Relaxed surfaces of Hf5Te4 (I4/m)

Miller indices refer to the conventional cell with roughly a = 10.7 Å, c = 3.8 Å. A slab's termination, or an adsorbate's site, needn't be the most stable one. Unless it was free, the lattice is the bulk crystal's, which may come from another functional.

A (110) slab (10 Hf and 8 Te atoms), relaxed in RPBE:
18
Lattice="3.8159 0 0 1.9079 7.681 0 0 0 27.8561" pbc="T T F"
Te 1.908 5.941 7.475
Hf 1.908 0.421 7.944
Te 3.816 2.596 8.212
Hf 3.816 5.142 9.621
Hf 1.908 7.673 10.144
Hf 1.908 2.493 10.489
Te 1.908 5.09 11.858
Hf 3.816 7.231 12.549
Te 3.816 1.796 12.662
Te 3.816 5.885 15.194
Hf 3.816 0.45 15.307
Te 1.908 2.591 15.998
Hf 1.908 5.188 17.367
Hf 1.908 0.008 17.712
Hf 3.816 2.539 18.235
Te 3.816 5.085 19.644
Hf 1.908 7.26 19.912
Te 1.908 1.74 20.382

A (110) slab with H added as an adsorbate (1 H, 20 Hf and 16 Te atoms), relaxed in RPBE with the first 18 atoms held:
37
Lattice="7.6318 0 0 1.9079 7.681 0 0 0 27.8561" pbc="T T F"
Te 1.908 5.941 6.225
Te 5.724 5.941 6.225
Hf 1.908 0.421 6.694
Hf 5.724 0.421 6.694
Te 3.816 2.596 6.962
Te 7.632 2.596 6.962
Hf 3.816 5.142 8.371
Hf 7.632 5.142 8.371
Hf 1.908 7.673 8.894
Hf 5.724 7.673 8.894
Hf 1.908 2.493 9.239
Hf 5.724 2.493 9.239
Te 1.908 5.09 10.608
Te 5.724 5.09 10.608
Hf 3.816 7.231 11.299
Hf 7.632 7.231 11.299
Te 3.816 1.796 11.412
Te 7.632 1.796 11.412
Te 7.631 5.917 13.888
Hf 3.78 0.438 14.046
Hf 7.671 0.43 14.033
Te 3.82 5.841 13.976
Te 5.747 2.558 14.658
Te 1.89 2.586 14.814
Hf 1.77 5.225 16.091
Hf 5.863 5.161 16.078
Hf 3.799 7.674 16.498
Hf 7.658 7.658 16.512
Hf 3.95 2.37 16.945
Hf 7.497 2.534 17.005
Te 3.834 4.921 18.156
Te 7.605 5.209 18.51
Hf 2.213 7.198 18.889
Hf 5.415 7.23 18.876
Te 1.893 1.976 19.049
Te 5.737 1.492 19.236
H 3.821 6.968 20.092

A (110) slab with H added as an adsorbate (1 H, 20 Hf and 16 Te atoms), relaxed in RPBE with the first 18 atoms held:
37
Lattice="7.6318 0 0 1.9079 7.681 0 0 0 27.8561" pbc="T T F"
Te 1.908 5.941 6.225
Te 5.724 5.941 6.225
Hf 1.908 0.421 6.694
Hf 5.724 0.421 6.694
Te 3.816 2.596 6.962
Te 7.632 2.596 6.962
Hf 3.816 5.142 8.371
Hf 7.632 5.142 8.371
Hf 1.908 7.673 8.894
Hf 5.724 7.673 8.894
Hf 1.908 2.493 9.239
Hf 5.724 2.493 9.239
Te 1.908 5.09 10.608
Te 5.724 5.09 10.608
Hf 3.816 7.231 11.299
Hf 7.632 7.231 11.299
Te 3.816 1.796 11.412
Te 7.632 1.796 11.412
Te 3.815 5.894 13.948
Hf 3.824 0.442 14.03
Te 7.633 5.877 13.953
Hf 7.625 0.458 14.057
Te 1.921 2.584 14.749
Te 5.709 2.593 14.758
Hf 1.92 5.176 16.138
Hf 5.712 5.187 16.119
Hf 1.856 0.015 16.463
Hf 5.776 0.018 16.456
H 3.818 0.553 16.875
Hf 3.806 2.598 17.015
Hf 7.64 2.558 16.98
Te 3.818 5.119 18.427
Te 7.627 5.094 18.395
Hf 5.741 7.3 18.634
Hf 1.89 7.279 18.682
Te 1.898 1.754 19.162
Te 5.732 1.781 19.157

A (110) slab with H added as an adsorbate (1 H, 20 Hf and 16 Te atoms), relaxed in RPBE with the first 18 atoms held:
37
Lattice="7.6318 0 0 1.9079 7.681 0 0 0 27.8561" pbc="T T F"
Te 1.908 5.941 6.225
Te 5.724 5.941 6.225
Hf 1.908 0.421 6.694
Hf 5.724 0.421 6.694
Te 3.816 2.596 6.962
Te 7.632 2.596 6.962
Hf 3.816 5.142 8.371
Hf 7.632 5.142 8.371
Hf 1.908 7.673 8.894
Hf 5.724 7.673 8.894
Hf 1.908 2.493 9.239
Hf 5.724 2.493 9.239
Te 1.908 5.09 10.608
Te 5.724 5.09 10.608
Hf 3.816 7.231 11.299
Hf 7.632 7.231 11.299
Te 3.816 1.796 11.412
Te 7.632 1.796 11.412
Te 3.81 5.882 13.936
Te 7.637 5.884 13.937
Hf 3.816 0.439 14.038
Hf 7.632 0.45 14.083
Te 1.918 2.591 14.736
Te 5.714 2.595 14.732
Hf 1.903 5.198 16.109
Hf 5.727 5.208 16.11
Hf 5.732 0.002 16.473
Hf 3.806 7.679 16.468
Hf 3.818 2.504 16.978
Hf 7.63 2.542 16.952
Te 3.822 5.078 18.369
Te 7.624 5.096 18.382
Hf 5.713 7.249 18.67
Hf 1.926 7.207 18.944
Te 1.895 1.746 19.111
Te 5.739 1.729 19.114
H 1.881 6.499 20.69

A (110) slab with Cl added as an adsorbate (1 Cl, 20 Hf and 16 Te atoms), relaxed in RPBE with the first 18 atoms held:
37
Lattice="7.6318 0 0 1.9079 7.681 0 0 0 27.8561" pbc="T T F"
Te 1.908 5.941 6.225
Te 5.724 5.941 6.225
Hf 1.908 0.421 6.694
Hf 5.724 0.421 6.694
Te 3.816 2.596 6.962
Te 7.632 2.596 6.962
Hf 3.816 5.142 8.371
Hf 7.632 5.142 8.371
Hf 1.908 7.673 8.894
Hf 5.724 7.673 8.894
Hf 1.908 2.493 9.239
Hf 5.724 2.493 9.239
Te 1.908 5.09 10.608
Te 5.724 5.09 10.608
Hf 3.816 7.231 11.299
Hf 7.632 7.231 11.299
Te 3.816 1.796 11.412
Te 7.632 1.796 11.412
Te 3.82 5.885 13.94
Te 7.628 5.885 13.937
Hf 7.634 0.442 14.033
Hf 3.814 0.447 14.073
Te 1.902 2.593 14.737
Te 5.73 2.582 14.733
Hf 1.909 5.213 16.107
Hf 5.723 5.187 16.103
Hf 1.943 0 16.482
Hf 7.595 7.674 16.478
Hf 3.819 2.524 16.963
Hf 7.63 2.485 16.968
Te 3.811 5.097 18.367
Te 7.636 5.072 18.36
Hf 1.897 7.254 18.656
Hf 5.737 7.192 19.029
Te 1.922 1.733 19.113
Te 5.711 1.746 19.113
Cl 5.742 6.701 21.379

A (110) slab with Cl added as an adsorbate (1 Cl, 20 Hf and 16 Te atoms), relaxed in RPBE with the first 18 atoms held:
37
Lattice="7.6318 0 0 1.9079 7.681 0 0 0 27.8561" pbc="T T F"
Te 1.908 5.941 6.225
Te 5.724 5.941 6.225
Hf 1.908 0.421 6.694
Hf 5.724 0.421 6.694
Te 3.816 2.596 6.962
Te 7.632 2.596 6.962
Hf 3.816 5.142 8.371
Hf 7.632 5.142 8.371
Hf 1.908 7.673 8.894
Hf 5.724 7.673 8.894
Hf 1.908 2.493 9.239
Hf 5.724 2.493 9.239
Te 1.908 5.09 10.608
Te 5.724 5.09 10.608
Hf 3.816 7.231 11.299
Hf 7.632 7.231 11.299
Te 3.816 1.796 11.412
Te 7.632 1.796 11.412
Te 7.628 5.924 13.888
Hf 7.671 0.435 14.045
Te 3.819 5.85 13.975
Hf 3.778 0.446 14.054
Te 5.744 2.566 14.65
Te 1.887 2.593 14.808
Hf 1.775 5.239 16.086
Hf 5.855 5.177 16.078
Hf 3.798 7.669 16.519
Hf 7.652 7.662 16.513
Hf 3.943 2.378 16.935
Hf 7.498 2.534 16.986
Te 3.831 4.958 18.149
Te 7.608 5.192 18.498
Hf 2.139 7.192 18.932
Hf 5.485 7.226 18.91
Te 1.892 1.947 19.012
Te 5.737 1.538 19.221
Cl 3.786 6.821 20.995

A (110) slab (20 Hf and 16 Te atoms), relaxed in RPBE with the first 18 atoms held:
36
Lattice="7.6318 0 0 1.9079 7.681 0 0 0 27.8561" pbc="T T F"
Te 1.908 5.941 6.225
Te 5.724 5.941 6.225
Hf 1.908 0.421 6.694
Hf 5.724 0.421 6.694
Te 3.816 2.596 6.962
Te 7.632 2.596 6.962
Hf 3.816 5.142 8.371
Hf 7.632 5.142 8.371
Hf 1.908 7.673 8.894
Hf 5.724 7.673 8.894
Hf 1.908 2.493 9.239
Hf 5.724 2.493 9.239
Te 1.908 5.09 10.608
Te 5.724 5.09 10.608
Hf 3.816 7.231 11.299
Hf 7.632 7.231 11.299
Te 3.816 1.796 11.412
Te 7.632 1.796 11.412
Te 3.816 5.876 13.94
Te 7.632 5.875 13.94
Hf 3.816 0.441 14.049
Hf 7.631 0.44 14.05
Te 1.908 2.581 14.749
Te 5.724 2.582 14.749
Hf 1.908 5.181 16.114
Hf 5.723 5.181 16.114
Hf 3.815 7.679 16.46
Hf 7.631 7.68 16.46
Hf 3.816 2.525 16.985
Hf 7.631 2.526 16.985
Te 3.814 5.075 18.391
Te 7.631 5.076 18.391
Hf 1.908 7.249 18.663
Hf 5.722 7.249 18.661
Te 1.907 1.73 19.134
Te 5.723 1.729 19.135

A (110) slab (10 Hf and 8 Te atoms), relaxed in r2SCAN+rVV10:
18
Lattice="3.7773 0 0 1.8886 7.5369 0 0 0 27.6093" pbc="T T F"
Te 1.889 5.803 7.474
Hf 1.889 0.394 7.906
Te 3.777 2.519 8.203
Hf 3.777 5.028 9.588
Hf 1.889 7.517 10.083
Hf 1.889 2.438 10.436
Te 1.889 4.984 11.789
Hf 3.777 7.087 12.443
Te 3.777 1.757 12.566
Te 3.777 5.78 15.044
Hf 3.777 0.45 15.167
Te 1.889 2.553 15.82
Hf 1.889 5.099 17.173
Hf 1.889 0.019 17.526
Hf 3.777 2.509 18.021
Te 3.777 5.018 19.407
Hf 1.889 7.143 19.704
Te 1.889 1.734 20.136

A (121) slab (20 Hf and 16 Te atoms), relaxed in r2SCAN+rVV10:
36
Lattice="7.7699 0 0 1.3772 9.328 0 0 0 26.1221" pbc="T T F"
Te 5.229 1.281 7.188
Te 5.041 6.783 7.879
Hf 4.798 3.978 8.274
Te 2.013 3.472 8.738
Hf 7.479 5.312 8.787
Hf 7.247 2.202 8.898
Hf 7.359 8.328 8.868
Hf 2.477 6.266 9.345
Te 2.249 9.091 9.649
Te 5.393 3.139 10.82
Hf 5.396 6.062 10.801
Te 5.724 8.963 11.041
Hf 8.177 4.071 11.384
Hf 8.206 7.151 11.504
Hf 6.886 0.879 11.754
Te 2.879 5.438 12.045
Hf 3.244 8.288 12.345
Te 1.711 1.816 12.668
Te 6.518 5.353 13.454
Hf 6.362 8.21 13.777
Te 5.35 1.731 14.077
Hf 1.343 6.29 14.368
Hf 0.024 0.019 14.618
Hf 7.822 3.098 14.738
Te 3.882 7.534 15.081
Hf 2.833 1.108 15.321
Te 2.836 4.03 15.302
Te 7.357 7.406 16.473
Hf 5.752 0.903 16.777
Hf 0.982 4.967 17.224
Hf 0.75 1.857 17.335
Hf 2.247 8.169 17.254
Te 6.216 3.697 17.384
Hf 3.432 3.192 17.848
Te 3.188 0.386 18.243
Te 3 5.889 18.934

A (211) slab (40 Hf and 32 Te atoms), relaxed in r2SCAN+rVV10:
72
Lattice="9.4291 0 0 2.2698 15.3732 0 0 0 26.9065" pbc="T T F"
Hf 10.095 14.676 7.735
Hf 7.32 14.294 7.89
Hf 6.974 6.635 8.119
Te 4.209 8.077 8.411
Te 2.933 0.713 8.519
Te 4.989 4.346 8.475
Te 5.927 11.959 8.634
Hf 5.801 1.591 8.937
Te 8.676 1.739 8.912
Te 9.57 9.315 8.854
Te 10.154 5.375 9.109
Hf 6.733 9.306 9.092
Hf 8.774 12.089 9.292
Te 2.133 12.811 9.303
Hf 7.584 4.316 9.618
Hf 2.008 7.612 10.385
Hf 3.164 15.291 10.497
Hf 5.358 6.651 10.632
Hf 6.407 14.407 10.617
Hf 9.506 14.824 10.55
Hf 8.331 7.164 10.695
Te 5.195 1.507 11.659
Hf 8.018 2.137 11.831
Te 6.223 9.186 11.796
Hf 9.087 9.859 11.769
Te 1.465 2.328 11.891
Te 2.552 9.964 11.859
Te 8.057 12.516 12.017
Hf 9.774 4.954 12.185
Te 3.145 5.669 12.163
Hf 10.95 12.657 12.241
Te 4.32 13.274 12.242
Te 6.828 4.788 12.251
Hf 3.077 0.397 13.292
Hf 10.52 7.685 13.409
Hf 0.044 0.002 13.497
Hf 4.14 8.099 13.453
Hf 8.694 14.961 13.453
Hf 7.487 7.289 13.614
Te 7.419 2.018 14.743
Hf 0.79 2.733 14.721
Te 3.736 2.899 14.655
Te 8.514 9.786 14.665
Hf 1.884 10.403 14.666
Te 4.777 10.544 14.89
Te 9.099 5.358 15.015
Te 10.281 13.096 15.048
Hf 2.546 5.55 15.076
Hf 3.747 13.201 15.137
Te 6.61 13.874 15.111
Te 5.369 6.18 15.247
Hf 2.233 0.523 16.212
Hf 5.206 1.035 16.274
Hf 6.427 8.653 16.289
Hf 9.67 7.769 16.409
Hf 3.328 8.236 16.356
Hf 8.556 0.074 16.522
Hf 2.98 3.371 17.288
Te 10.701 10.249 17.603
Hf 4.06 10.971 17.615
Te 0.41 2.312 17.798
Hf 6.101 13.754 17.814
Te 1.888 5.947 17.995
Hf 4.762 6.096 17.97
Te 3.264 13.745 18.052
Te 6.907 11.101 18.272
Te 5.575 3.341 18.432
Te 7.631 6.974 18.388
Te 8.624 14.983 18.495
Hf 3.59 1.051 18.788
Hf 5.513 8.766 19.016
Hf 2.739 8.384 19.172

A (231) slab (25 Hf and 20 Te atoms), relaxed in r2SCAN+rVV10:
45
Lattice="7.7699 0 0 2.2954 11.8621 0 0 0 26.2483" pbc="T T F"
Te 4.923 4.738 7.339
Hf 7.346 6.248 8.043
Te 7.444 11.16 8.02
Hf 4.659 2.085 8.337
Te 2.1 7.551 8.482
Hf 7.32 3.497 8.672
Hf 2.319 4.709 8.894
Te 1.95 1.835 9.107
Hf 7.195 0.583 9.471
Te 5.756 7.898 9.723
Hf 8.254 9.317 10.163
Hf 5.367 5.07 10.303
Hf 8.2 6.245 10.8
Te 3.094 10.353 10.893
Te 5.446 2.201 10.96
Hf 3.295 7.464 11.222
Hf 8.202 3.145 11.502
Te 2.887 4.634 11.68
Te 6.698 10.647 12.168
Hf 6.911 0.219 12.561
Hf 6.301 7.816 12.612
Te 6.468 4.962 13.028
Hf 9.147 9.033 13.124
Te 1.761 1.242 13.221
Hf 4.223 10.25 13.636
Hf 1.318 5.984 13.688
Te 3.826 7.419 14.08
Te 5.342 1.57 14.569
Hf 7.797 3.059 14.746
Hf 7.23 10.602 15.026
Te 2.783 4.002 15.288
Te 7.431 7.712 15.356
Hf 2.324 11.82 15.448
Hf 2.862 1.133 15.946
Hf 2.27 8.749 16.085
Te 4.769 10.168 16.525
Hf 8.804 5.621 16.777
Te 6.279 4.369 17.141
Hf 5.91 1.494 17.354
Hf 0.909 2.707 17.576
Te 8.424 10.514 17.767
Hf 3.57 4.119 17.912
Te 3.08 6.906 18.228
Hf 3.178 11.818 18.205
Te 3.306 1.465 18.909

A (411) slab (25 Hf and 20 Te atoms), relaxed in r2SCAN+rVV10:
45
Lattice="9.4291 0 0 3.7547 10.6668 0 0 0 25.6275" pbc="T T F"
Te 1.078 2.208 7.185
Hf 7.771 2.456 7.969
Te 7.762 8.57 8.157
Te 4.946 2.407 8.257
Hf 2.873 0.412 8.462
Hf 9.195 0.129 8.756
Hf 9.922 10.494 8.986
Te 11.759 8.184 9.343
Te 8.468 4.716 9.56
Hf 5.163 8.298 9.564
Hf 5.623 4.674 9.973
Hf 10.167 2.485 10.304
Te 2.811 4.466 10.442
Hf 7.068 2.164 10.746
Hf 4.005 1.903 11.032
Te 5.69 10.577 11.041
Hf 12.287 10.151 11.574
Te 6.347 6.868 11.745
Te 9.404 10.264 11.725
Hf 3.433 6.893 11.898
Hf 8.004 4.575 12.471
Te 10.057 6.586 12.624
Hf 4.89 4.273 12.814
Te 9.151 1.961 13.004
Hf 1.775 3.972 13.157
Hf 6.346 1.654 13.73
Te 3.432 1.679 13.882
Te 4.13 8.949 13.902
Hf 10.676 9.062 14.054
Hf 5.774 6.643 14.596
Te 7.844 8.636 14.587
Hf 2.711 6.383 14.882
Te 6.968 4.08 15.185
Hf 9.041 6.062 15.323
Hf 4.156 3.872 15.654
Hf 4.616 0.248 16.063
Te 10.741 3.831 16.068
Te 7.45 0.363 16.285
Hf 3.612 8.719 16.641
Hf 10.013 8.417 16.872
Hf 6.906 8.134 17.166
Te 4.833 6.14 17.37
Te 5.772 10.643 17.471
Hf 11.437 6.09 17.658
Te 8.701 6.338 18.443

A (210) slab (25 Hf and 20 Te atoms), relaxed in r2SCAN+rVV10:
45
Lattice="3.7773 0 0 0 23.8338 0 0 0 29.4787" pbc="T T F"
Te 0 16.404 7.616
Hf 1.889 14.239 7.817
Te 0 12.063 8.047
Te 1.889 9.096 9.77
Hf 1.889 16.648 9.817
Hf 0 6.967 10.123
Hf 0 14.435 10.068
Te 1.889 4.792 10.349
Hf 1.889 11.927 10.283
Hf 0 9.693 11.926
Te 0 16.964 11.95
Te 0 1.802 12.177
Hf 1.889 7.234 12.311
Te 0 12.531 12.408
Hf 1.889 14.77 12.45
Hf 0 4.653 12.586
Hf 1.889 23.492 12.593
Te 0 21.324 12.91
Te 1.889 9.675 14.158
Hf 1.889 2.527 14.288
Hf 0 0 14.739
Te 1.889 5.336 14.673
Hf 0 7.534 14.703
Hf 0 16.3 14.776
Te 1.889 18.498 14.806
Hf 1.889 21.307 15.191
Te 1.889 14.159 15.321
Te 0 2.509 16.569
Hf 1.889 0.342 16.886
Hf 0 19.181 16.893
Hf 1.889 9.064 17.029
Te 0 11.303 17.07
Hf 1.889 16.6 17.168
Te 0 22.032 17.302
Te 0 6.87 17.529
Hf 0 14.141 17.553
Te 1.889 19.042 19.13
Hf 1.889 11.907 19.196
Hf 0 9.398 19.411
Hf 0 16.867 19.355
Hf 1.889 7.185 19.661
Te 1.889 14.738 19.709
Te 0 11.771 21.431
Hf 1.889 9.595 21.662
Te 0 7.43 21.863

A (120) slab (25 Hf and 20 Te atoms), relaxed in r2SCAN+rVV10:
45
Lattice="3.7773 0 0 0 23.8338 0 0 0 30.4593" pbc="T T F"
Te 0 22.796 7.533
Hf 1.889 0.924 8.539
Te 0 2.886 9.467
Hf 1.889 21.776 9.455
Te 1.889 6.273 9.806
Hf 0 23.758 10.531
Hf 0 8.179 10.87
Te 0 20.742 11.382
Hf 1.889 2.108 11.572
Hf 0 4.868 11.562
Te 1.889 10.126 11.807
Te 0 13.542 12.226
Hf 1.889 22.564 12.702
Hf 1.889 7.087 12.8
Te 0 0.819 13.425
Hf 1.889 15.421 13.362
Te 1.889 4.139 13.64
Hf 0 9.352 13.896
Hf 1.889 12.053 13.94
Te 0 17.313 14.423
Te 1.889 20.586 14.781
Hf 0 5.933 14.929
Hf 0 14.3 15.23
Hf 0 22.667 15.53
Te 1.889 8.015 15.678
Te 0 11.288 16.037
Hf 1.889 16.548 16.519
Hf 0 19.249 16.563
Te 1.889 0.628 16.819
Te 0 3.948 17.034
Hf 1.889 13.18 17.098
Hf 1.889 21.513 17.659
Hf 1.889 6.036 17.758
Te 0 15.058 18.234
Te 1.889 18.474 18.652
Hf 1.889 2.659 18.887
Hf 0 23.733 18.897
Te 0 7.859 19.078
Hf 0 20.422 19.589
Hf 0 4.843 19.928
Te 1.889 22.327 20.653
Te 0 1.881 20.992
Hf 1.889 6.824 21.005
Hf 1.889 3.842 21.92
Te 0 5.804 22.926

A (310) slab (20 Hf and 16 Te atoms), relaxed in r2SCAN+rVV10:
36
Lattice="3.7773 0 0 1.8886 16.8531 0 0 0 30.5303" pbc="T T F"
Te 1.889 8.364 7.517
Hf 3.777 6.261 8.064
Te 1.889 4.149 8.637
Hf 3.777 8.953 9.652
Hf 1.889 6.811 10.256
Te 3.777 1.495 10.806
Hf 3.777 4.372 10.866
Hf 3.777 16.295 11.476
Te 1.889 9.607 11.71
Te 1.889 14.181 12.022
Hf 3.777 7.518 12.556
Hf 1.889 2.419 12.841
Te 1.889 5.3 12.87
Hf 3.777 0.05 13.599
Te 3.777 11.583 14.298
Hf 3.777 14.433 14.253
Hf 1.889 9.398 14.603
Te 3.777 2.743 15.048
Te 3.777 7.368 15.482
Hf 1.889 0.714 15.927
Te 1.889 15.382 16.233
Hf 1.889 12.532 16.277
Hf 3.777 10.062 16.931
Te 1.889 4.812 17.66
Hf 1.889 7.692 17.689
Hf 3.777 2.594 17.975
Te 3.777 12.784 18.509
Te 1.889 0.505 18.82
Hf 1.889 10.67 19.055
Hf 3.777 5.74 19.664
Te 3.777 8.617 19.725
Hf 1.889 3.301 20.274
Hf 3.777 1.159 20.878
Te 1.889 5.963 21.893
Hf 3.777 3.851 22.466
Te 1.889 1.748 23.013

A (130) slab (20 Hf and 16 Te atoms), relaxed in r2SCAN+rVV10:
36
Lattice="3.7773 0 0 1.8886 16.8531 0 0 0 31.2237" pbc="T T F"
Te 1.889 16.36 7.482
Hf 1.889 1.287 8.784
Hf 3.777 15.052 9.22
Te 3.777 3.082 10.004
Hf 1.889 16.842 10.593
Te 1.889 6.379 10.858
Te 1.889 13.729 10.962
Hf 1.889 1.983 11.961
Hf 3.777 8.104 12.198
Hf 3.777 4.719 12.374
Hf 3.777 15.32 12.554
Te 1.889 9.868 13.432
Te 3.777 0.423 13.59
Hf 1.889 6.72 13.942
Te 1.889 3.676 14.313
Te 3.777 13.038 14.293
Hf 1.889 14.983 15.348
Hf 3.777 8.771 15.372
Hf 3.777 5.241 15.876
Hf 1.889 11.453 15.852
Te 1.889 7.186 16.931
Te 3.777 16.547 16.91
Hf 3.777 13.504 17.281
Te 3.777 2.948 17.634
Te 3.777 10.356 17.791
Hf 1.889 4.904 18.669
Hf 1.889 15.504 18.85
Hf 1.889 12.119 19.025
Hf 1.889 1.387 19.263
Te 3.777 6.495 20.262
Te 3.777 13.844 20.365
Hf 3.777 3.381 20.631
Te 3.777 0.288 21.22
Hf 1.889 5.171 22.004
Hf 1.889 2.084 22.44
Te 3.777 3.864 23.742

A (101) slab (15 Hf and 12 Te atoms), relaxed in r2SCAN+rVV10 with the first 9 atoms held:
27
Lattice="7.7699 0 0 0.4591 7.7564 0 0 0 24.8491" pbc="T T F"
Te 4.392 0.991 11.06
Hf 7.311 6.891 11.243
Te 2.001 5.034 11.427
Te 0.79 1.498 12.258
Hf 4.502 6.174 12.349
Hf 7.274 4.08 12.554
Hf 5.97 1.08 13.493
Hf 1.431 6.742 13.699
Te 4.685 3.662 13.789
Te 5.511 1.44 7.243
Te 2.82 6.123 7.714
Hf 0.461 7.718 7.957
Te 1.582 2.323 8.454
Hf 5.353 6.986 8.875
Hf 0.43 4.911 9.114
Hf 6.899 1.949 9.995
Te 5.559 4.474 10.143
Hf 2.379 7.593 10.216
Te 3.422 0.136 14.63
Hf 6.442 6.052 14.627
Te 1.16 4.416 15.441
Hf 6.468 3.087 15.821
Te 7.637 0.437 16.039
Hf 3.972 5.314 16.013
Hf 4.955 0.308 16.927
Hf 6.604 5.494 17.436
Te 4.643 3.157 18.011

A (150) slab (25 Hf and 20 Te atoms), relaxed in r2SCAN+rVV10:
45
Lattice="3.7773 0 0 1.8886 27.1747 0 0 0 29.5355" pbc="T T F"
Te 1.889 27.107 7.424
Hf 1.889 1.545 8.937
Hf 3.777 25.582 8.98
Te 1.889 16.651 9.62
Te 3.777 3.173 10.371
Te 1.889 24.044 10.534
Hf 3.777 0.014 10.559
Hf 3.777 18.27 11.129
Hf 3.777 15.115 11.167
Te 1.889 6.336 11.674
Hf 1.889 1.836 12.173
Hf 3.777 25.412 12.329
Te 1.889 19.879 12.566
Te 1.889 13.577 12.715
Hf 1.889 16.723 12.749
Hf 3.777 4.451 12.945
Hf 3.777 7.85 13.263
Te 3.777 0.064 13.571
Te 3.777 22.935 13.773
Hf 3.777 18.536 14.373
Hf 3.777 14.958 14.516
Te 1.889 3.145 14.758
Hf 1.889 6.271 14.768
Te 1.889 9.397 14.778
Hf 1.889 24.759 15.019
Hf 1.889 21.181 15.163
Te 1.889 16.782 15.762
Te 3.777 12.478 15.965
Hf 3.777 4.692 16.273
Hf 3.777 8.091 16.59
Hf 3.777 22.994 16.786
Te 3.777 26.14 16.821
Te 3.777 19.838 16.969
Hf 1.889 14.305 17.207
Hf 1.889 10.706 17.362
Te 1.889 6.206 17.861
Hf 1.889 21.447 18.406
Hf 1.889 24.602 18.369
Hf 3.777 12.528 18.977
Te 3.777 15.673 19.002
Te 3.777 9.37 19.165
Te 3.777 23.065 19.915
Hf 1.889 10.997 20.598
Hf 1.889 14.135 20.555
Te 3.777 12.61 22.111
